Relaxed crystal structures

NaBa3PS3Br4 (P63), relaxed in r2SCAN+rVV10:
{"group": "P6_3", "cell": {"a": 10.921, "c": 7.573}, "sites": [["Na", "2a", 0, 0, 0.425], ["Ba", "6c", 0.3895, 0.279, 0.253], ["P", "2b", "2/3", "1/3", 0.8917], ["S", "6c", 0.5139, 0.1349, 0.0072], ["Br", "2b", "2/3", "1/3", 0.4534], ["Br", "6c", 0.2348, 0.1596, 0.6675]]}

Al4PS2Br5 (Cmc21), relaxed in r2SCAN+rVV10:
{"group": "Cmc2_1", "cell": {"a": 15.929, "b": 13.265, "c": 6.166}, "sites": [["Al", "4a", 0, 0.6543, 0.125], ["Al", "4a", 0, 0.166, 0.1054], ["Al", "8b", 0.1231, 0.4188, 0.1303], ["P", "4a", 0, 0.3385, 0.0061], ["S", "8b", 0.1208, 0.583, 0.0059], ["Br", "4a", 0, 0.8249, 0.0077], ["Br", "8b", 0.2429, 0.3485, 0.0136], ["Br", "8b", 0.1207, 0.0885, 0.0186]]}

Al4PS3Cl3 (R-3m), relaxed in r2SCAN+rVV10:
{"group": "R-3m", "cell": {"a": 7.555, "c": 37.195}, "sites": [["Al", "18h", 0.8304, 0.1696, 0.0267], ["Al", "6c", 0, 0, 0.2167], ["P", "6c", 0, 0, 0.2828], ["S", "18h", 0.173, 0.827, 0.0364], ["Cl", "18h", 0.5076, 0.4924, 0.1259]]}

Be7Al2P2S4Cl6 (C222), relaxed in r2SCAN+rVV10:
{"group": "C222", "cell": {"a": 4.956, "b": 14.855, "c": 10.241}, "sites": [["Be", "2a", 0, 0, 0], ["Be", "8l", 0.0021, 0.1658, 0.2542], ["Be", "4j", 0, 0.5, 0.2506], ["Al", "4g", 0, 0.332, 0], ["P", "4k", 0.25, 0.25, 0.8572], ["S", "8l", 0.2391, 0.0773, 0.1301], ["Cl", "8l", 0.7473, 0.0803, 0.3636], ["Cl", "4k", 0.25, 0.25, 0.3668]]}

Be3SiPS2Cl3 (C222), relaxed in r2SCAN+rVV10:
{"group": "C222", "cell": {"a": 4.904, "b": 14.661, "c": 10.119}, "sites": [["Be", "8l", 0.0176, 0.1649, 0.2487], ["Be", "4j", 0, 0.5, 0.2448], ["Si", "4g", 0, 0.3365, 0], ["P", "4k", 0.25, 0.25, 0.8673], ["S", "8l", 0.2498, 0.08, 0.1249], ["Cl", "8l", 0.7594, 0.0807, 0.359], ["Cl", "4k", 0.25, 0.25, 0.3669]]}

Be3SiPS2Cl3 (I212121), relaxed in r2SCAN+rVV10:
{"group": "I2_12_12_1", "cell": {"a": 15.14, "b": 4.941, "c": 9.677}, "sites": [["Be", "8d", 0.1654, 0.7233, 0.1201], ["Be", "4c", 0, 0.25, 0.6283], ["Si", "4c", 0, 0.25, 0.1198], ["P", "4a", 0.0916, 0, 0.25], ["S", "8d", 0.084, 0.4926, -0.0101], ["Cl", "4a", 0.424, 0, 0.25], ["Cl", "4a", 0.7586, 0, 0.25], ["Cl", "4b", 0.25, 0.9437, 0]]}

Be3SiPS2Cl3 (Pna21), relaxed in r2SCAN+rVV10:
{"group": "Pna2_1", "cell": {"a": 18.101, "b": 7, "c": 5.762}, "sites": [["Be", "4a", 0.0303, 0.6206, 0], ["Be", "4a", 0.3544, 0.6124, -0.0001], ["Be", "4a", 0.6905, 0.6374, 0.0156], ["Si", "4a", 0.0312, 0.1225, -0.0205], ["P", "4a", 0.0329, 0.1366, 0.3692], ["S", "4a", 0.023, 0.6228, 0.3663], ["S", "4a", 0.3559, 0.6107, 0.3682], ["Cl", "4a", 0.3615, 0.1227, 0.407], ["Cl", "4a", 0.703, 0.1485, 0.3983], ["Cl", "4a", 0.6927, 0.6272, 0.3698]]}

Be3SiPS2Cl3 (I212121), relaxed in r2SCAN+rVV10:
{"group": "I2_12_12_1", "cell": {"a": 10.307, "b": 4.942, "c": 14.393}, "sites": [["Be", "8d", 0.2409, 0.7221, 0.1644], ["Be", "4b", 0.25, 0.2085, 0], ["Si", "4c", 0, 0.25, 0.1602], ["P", "4a", 0.1272, 0, 0.25], ["S", "8d", 0.1266, 0.4809, 0.0731], ["Cl", "8d", 0.358, -0.03, 0.0868], ["Cl", "4a", 0.6415, 0, 0.25]]}

Be3SiPS2Cl3 (Fmm2), relaxed in r2SCAN+rVV10:
{"group": "Fmm2", "cell": {"a": 13.778, "b": 20.672, "c": 10.23}, "sites": [["Be", "4a", 0, 0, 0.247], ["Be", "4a", 0, 0, 0.7622], ["Be", "8d", 0.2375, 0, 0.2478], ["Be", "8c", 0, 0.1752, 0.2542], ["Be", "8c", 0, 0.1616, 0.7687], ["Be", "16e", 0.2441, 0.1672, 0.2583], ["Si", "16e", 0.1303, 0.0858, 0.0045], ["P", "8c", 0, 0.0888, 0.1321], ["P", "8d", 0.1342, 0, 0.8736], ["S", "16e", 0.2529, 0.0856, 0.1325], ["S", "16e", 0.1306, 0.169, 0.8813], ["Cl", "8c", 0, 0.0817, 0.6487], ["Cl", "8c", 0, 0.2594, 0.1495], ["Cl", "8b", 0.25, 0.25, 0.1484], ["Cl", "8d", 0.382, 0, 0.8647], ["Cl", "16e", 0.3794, 0.1684, 0.8704]]}

Be3SiPS2Br3 (I212121), relaxed in r2SCAN+rVV10:
{"group": "I2_12_12_1", "cell": {"a": 10.431, "b": 5.077, "c": 14.837}, "sites": [["Be", "8d", 0.2331, 0.7279, 0.1646], ["Be", "4b", 0.25, 0.2349, 0], ["Si", "4c", 0, 0.25, 0.1619], ["P", "4a", 0.1241, 0, 0.25], ["S", "8d", 0.1243, 0.4822, 0.0772], ["Br", "8d", 0.3656, -0.0237, 0.0857], ["Br", "4a", 0.6365, 0, 0.25]]}
